Relaxed structures: Fm-3m Li2S(111) on Fd-3m Si(111)

7 cells of Li2S(111) on 7 of Si(111), with [3-2-1] along [2-31]; the film is strained by −4.0% and −4.0% in the plane and +1.8% along its normal. The learned potential PET-MAD placed the film on the substrate, for up to three pairs of terminations. DFT then relaxed up to 6 Å on each side of the interface, with the rest of the substrate held and the rest of the film rigid, and the same atoms of each slab alone.

The interface (7 H, 84 Li, 42 S and 112 Si atoms), relaxed in r2SCAN+rVV10:
245
Lattice="-1.9202 9.9774 0 -7.6806 -6.6516 0 0 0 60.48" pbc="T T F"
H -5.749 -3.32 7.727
H -7.669 0.006 7.727
H -3.829 0.006 7.727
H -9.589 3.332 7.727
H -5.749 3.332 7.727
H -1.909 3.332 7.727
H -3.829 6.657 7.727
Si -5.752 -3.322 9.221
Si -7.672 0.004 9.221
Si -3.832 0.004 9.221
Si -9.592 3.33 9.221
Si -5.752 3.33 9.221
Si -1.911 3.33 9.221
Si -3.832 6.655 9.221
Si -7.673 -2.215 9.977
Si -3.833 -2.215 9.977
Si -5.753 1.111 9.977
Si -1.913 1.111 9.977
Si -7.673 4.437 9.977
Si -3.833 4.437 9.977
Si -1.912 7.763 9.977
Si -7.671 -2.214 12.326
Si -3.831 -2.214 12.326
Si -5.751 1.112 12.326
Si -1.911 1.112 12.326
Si -7.671 4.438 12.326
Si -3.831 4.438 12.326
Si -1.911 7.764 12.326
Si -7.671 -4.431 13.106
Si -5.751 -1.106 13.106
Si -1.911 -1.106 13.106
Si -7.671 2.22 13.106
Si -3.831 2.22 13.106
Si -5.751 5.546 13.106
Si -1.91 5.546 13.106
Si -7.681 -4.434 15.453
Si -5.76 -1.109 15.453
Si -1.92 -1.109 15.453
Si -7.681 2.217 15.453
Si -3.84 2.217 15.453
Si -5.76 5.543 15.453
Si -1.92 5.543 15.453
Si -5.76 -3.326 16.236
Si -7.681 0 16.236
Si -3.84 0 16.236
Si 0 0 16.236
Si -5.76 3.326 16.236
Si -1.92 3.326 16.236
Si -3.84 6.652 16.236
Si -5.76 -3.326 18.588
Si -7.681 0 18.588
Si -3.84 0 18.588
Si 0 0 18.588
Si -5.76 3.326 18.588
Si -1.92 3.326 18.588
Si -3.84 6.652 18.588
Si -7.681 -2.217 19.372
Si -3.84 -2.217 19.372
Si -5.76 1.109 19.372
Si -1.92 1.109 19.372
Si -7.681 4.434 19.372
Si -3.84 4.434 19.372
Si -1.92 7.76 19.372
Si -7.681 -2.217 21.724
Si -3.84 -2.217 21.724
Si -5.76 1.109 21.724
Si -1.92 1.109 21.724
Si -7.681 4.434 21.724
Si -3.84 4.434 21.724
Si -1.92 7.76 21.724
Si -7.681 -4.434 22.508
Si -5.76 -1.109 22.508
Si -1.92 -1.109 22.508
Si -7.681 2.217 22.508
Si -3.84 2.217 22.508
Si -5.76 5.543 22.508
Si -1.92 5.543 22.508
Si -7.681 -4.434 24.859
Si -5.76 -1.109 24.859
Si -1.92 -1.109 24.859
Si -7.681 2.217 24.859
Si -3.84 2.217 24.859
Si -5.76 5.543 24.859
Si -1.92 5.543 24.859
Si -5.76 -3.326 25.643
Si -7.681 0 25.643
Si -3.84 0 25.643
Si 0 0 25.643
Si -5.76 3.326 25.643
Si -1.92 3.326 25.643
Si -3.84 6.652 25.643
Si -5.764 -3.315 27.997
Si -7.686 0.019 27.984
Si -3.834 0.01 28
Si -5.761 3.337 27.99
Si -1.922 3.343 28.002
Si -3.861 6.671 28.003
Si -1.922 9.948 28.016
Si -5.759 1.117 28.736
Si -7.678 -2.193 28.761
Si -3.863 -2.197 28.802
Si -1.898 1.126 28.777
Si -7.694 4.44 28.755
Si -3.846 4.453 28.757
Si -1.929 7.726 28.824
Si -7.678 -2.179 31.138
Si -5.756 1.183 31.072
Si -7.622 4.372 31.131
Si -3.926 4.428 31.099
Si -3.832 -2.228 31.169
Si -1.985 1.054 31.177
Si -1.922 7.757 31.2
Si -7.665 -4.472 31.519
Si -5.753 -1.012 31.901
Si -3.851 2.247 31.915
Si -1.986 5.462 31.925
Si -1.927 -1.141 31.97
Si -7.662 2.194 31.962
Si -5.794 5.549 31.983
Li -8.21 0.489 33.92
Li -1.473 2.389 34.027
Li -4.974 -3.066 34.087
S -5.922 -0.68 34.097
S -2.01 5.013 34.112
Li -4.656 1.464 34.258
Li -7.767 3.55 34.334
Li -4.535 5.044 34.258
Li -1.772 -1.144 34.574
Li -7.526 -2.159 34.98
S -6.785 -4.303 35.19
S -2.636 0.934 35.487
S -9.161 1.876 35.533
S -5.611 3.297 35.501
S -5.037 7.043 35.519
Li -4.035 -0.869 36.018
Li -2.817 6.724 36.05
Li -0.406 0.653 36.207
Li -3.528 2.868 36.323
Li -6.514 5.354 36.26
Li -7.058 1.778 36.371
Li -6.802 -4.193 37.745
Li -2.613 0.893 37.872
Li -9.264 1.898 37.9
Li -5.643 3.372 37.918
Li -5.09 7.107 37.867
Li -6.226 -0.504 38.132
Li -2.054 4.743 38.152
S -4.032 -0.799 38.723
S -7.58 -2.21 38.77
S -0.433 0.647 38.761
S -7.016 1.575 38.762
S -3.446 3.007 38.75
S -6.508 5.391 38.764
S -2.902 6.783 38.751
Li -5.382 -2.536 39.621
Li -1.816 -1.111 39.621
Li -8.4 -0.161 39.621
Li -4.834 1.265 39.621
Li -1.268 2.69 39.621
Li -7.851 3.64 39.621
Li -4.285 5.066 39.621
Li -7.576 -2.221 41.237
Li -4.01 -0.795 41.237
Li -0.444 0.63 41.237
Li -7.027 1.58 41.237
Li -3.461 3.006 41.237
Li -6.479 5.381 41.237
Li -2.913 6.807 41.237
S -5.381 -2.537 42.091
S -1.816 -1.112 42.091
S -8.399 -0.162 42.091
S -4.833 1.264 42.091
S -1.267 2.689 42.091
S -7.85 3.639 42.091
S -4.284 5.064 42.091
Li -6.754 -4.278 42.945
Li -6.205 -0.477 42.945
Li -2.639 0.948 42.945
Li -9.223 1.898 42.945
Li -5.657 3.323 42.945
Li -2.091 4.749 42.945
Li -5.108 7.124 42.945
Li -5.381 -2.537 44.562
Li -1.816 -1.112 44.562
Li -8.399 -0.162 44.562
Li -4.833 1.264 44.562
Li -1.267 2.689 44.562
Li -7.85 3.639 44.562
Li -4.284 5.064 44.562
S -6.753 -4.279 45.415
S -6.204 -0.479 45.415
S -2.639 0.947 45.415
S -9.222 1.897 45.415
S -5.656 3.322 45.415
S -2.09 4.748 45.415
S -5.107 7.123 45.415
Li -7.577 -2.22 46.27
Li -4.011 -0.794 46.27
Li -0.445 0.631 46.27
Li -7.028 1.581 46.27
Li -3.462 3.007 46.27
Li -6.48 5.382 46.27
Li -2.914 6.808 46.27
Li -6.753 -4.279 47.887
Li -6.204 -0.479 47.887
Li -2.638 0.947 47.887
Li -9.222 1.897 47.887
Li -5.656 3.322 47.887
Li -2.09 4.748 47.887
Li -5.107 7.123 47.887
S -7.578 -2.221 48.724
S -4.012 -0.796 48.724
S -0.446 0.63 48.724
S -7.029 1.58 48.724
S -3.463 3.005 48.724
S -6.48 5.381 48.724
S -2.914 6.806 48.724
Li -5.385 -2.538 49.585
Li -1.819 -1.113 49.585
Li -8.402 -0.162 49.585
Li -4.836 1.263 49.585
Li -1.27 2.688 49.585
Li -7.854 3.639 49.585
Li -4.287 5.064 49.585
Li -7.572 -2.215 51.181
Li -4.006 -0.79 51.181
Li -0.44 0.635 51.181
Li -7.023 1.586 51.181
Li -3.457 3.011 51.181
Li -6.474 5.386 51.181
Li -2.908 6.812 51.181
S -5.381 -2.535 52.069
S -1.815 -1.11 52.069
S -8.398 -0.159 52.069
S -4.832 1.266 52.069
S -1.266 2.691 52.069
S -7.849 3.642 52.069
S -4.284 5.067 52.069
Li -6.754 -4.277 52.805
Li -6.205 -0.476 52.805
Li -2.639 0.949 52.805
Li -9.223 1.899 52.805
Li -5.657 3.325 52.805
Li -2.091 4.75 52.805
Li -5.108 7.126 52.805

The strained slab of Fm-3m Li2S(111) alone (84 Li and 42 S atoms), relaxed in r2SCAN+rVV10:
126
Lattice="-1.9202 9.9774 0 -7.6806 -6.6516 0 0 0 32" pbc="T T F"
Li -5.389 -2.521 6.955
Li -1.823 -1.097 6.955
Li -8.406 -0.148 6.953
Li -4.84 1.278 6.954
Li -1.275 2.705 6.957
Li -7.857 3.655 6.957
Li -4.29 5.08 6.955
S -6.759 -4.264 7.688
S -6.213 -0.466 7.689
S -2.645 0.961 7.686
S -9.228 1.912 7.687
S -5.662 3.338 7.686
S -2.096 4.761 7.688
S -5.114 7.138 7.686
Li -7.584 -2.204 8.574
Li -4.016 -0.78 8.57
Li -0.451 0.646 8.57
Li -7.036 1.598 8.571
Li -3.469 3.02 8.57
Li -6.485 5.397 8.571
Li -2.918 6.822 8.57
Li -6.761 -4.263 10.165
Li -6.212 -0.461 10.165
Li -2.647 0.964 10.165
Li -9.23 1.914 10.165
Li -5.664 3.339 10.165
Li -2.098 4.764 10.165
Li -5.115 7.14 10.164
S -7.583 -2.204 11.025
S -4.017 -0.779 11.024
S -0.452 0.646 11.025
S -7.035 1.597 11.025
S -3.469 3.022 11.025
S -6.486 5.398 11.025
S -2.92 6.823 11.025
Li -5.39 -2.52 11.863
Li -1.824 -1.094 11.863
Li -8.408 -0.144 11.863
Li -4.842 1.281 11.863
Li -1.276 2.707 11.863
Li -7.859 3.657 11.863
Li -4.293 5.082 11.863
Li -7.584 -2.204 13.479
Li -4.018 -0.779 13.479
Li -0.452 0.647 13.479
Li -7.035 1.597 13.479
Li -3.469 3.022 13.479
Li -6.487 5.398 13.479
Li -2.92 6.823 13.479
S -5.389 -2.521 14.332
S -1.823 -1.095 14.332
S -8.407 -0.145 14.332
S -4.841 1.28 14.332
S -1.275 2.705 14.332
S -7.858 3.656 14.332
S -4.292 5.081 14.332
Li -6.762 -4.262 15.187
Li -6.213 -0.461 15.187
Li -2.647 0.964 15.187
Li -9.23 1.915 15.187
Li -5.665 3.34 15.187
Li -2.099 4.765 15.187
Li -5.116 7.141 15.187
Li -5.389 -2.521 16.804
Li -1.823 -1.095 16.804
Li -8.407 -0.145 16.804
Li -4.841 1.28 16.804
Li -1.275 2.705 16.804
Li -7.858 3.656 16.804
Li -4.292 5.081 16.804
S -6.761 -4.263 17.657
S -6.212 -0.462 17.657
S -2.646 0.963 17.657
S -9.23 1.914 17.657
S -5.664 3.339 17.657
S -2.098 4.764 17.657
S -5.115 7.14 17.657
Li -7.585 -2.203 18.512
Li -4.019 -0.778 18.512
Li -0.453 0.648 18.512
Li -7.036 1.598 18.512
Li -3.47 3.023 18.512
Li -6.487 5.399 18.512
Li -2.921 6.824 18.512
Li -6.761 -4.263 20.128
Li -6.212 -0.462 20.128
Li -2.646 0.964 20.128
Li -9.23 1.914 20.128
Li -5.664 3.339 20.128
Li -2.098 4.764 20.128
Li -5.115 7.14 20.128
S -7.586 -2.204 20.965
S -4.019 -0.779 20.965
S -0.454 0.646 20.965
S -7.037 1.597 20.965
S -3.471 3.022 20.965
S -6.488 5.398 20.965
S -2.922 6.823 20.965
Li -5.393 -2.521 21.826
Li -1.827 -1.096 21.826
Li -8.41 -0.146 21.826
Li -4.844 1.28 21.826
Li -1.278 2.705 21.826
Li -7.861 3.655 21.826
Li -4.295 5.08 21.826
Li -7.58 -2.199 23.423
Li -4.013 -0.773 23.423
Li -0.447 0.652 23.423
Li -7.031 1.602 23.423
Li -3.465 3.028 23.423
Li -6.482 5.403 23.423
Li -2.916 6.828 23.423
S -5.389 -2.518 24.311
S -1.823 -1.093 24.311
S -8.406 -0.143 24.311
S -4.84 1.283 24.311
S -1.274 2.708 24.311
S -7.857 3.658 24.311
S -4.291 5.083 24.311
Li -6.761 -4.26 25.047
Li -6.213 -0.46 25.047
Li -2.647 0.966 25.047
Li -9.23 1.916 25.047
Li -5.664 3.341 25.047
Li -2.098 4.767 25.047
Li -5.116 7.142 25.047
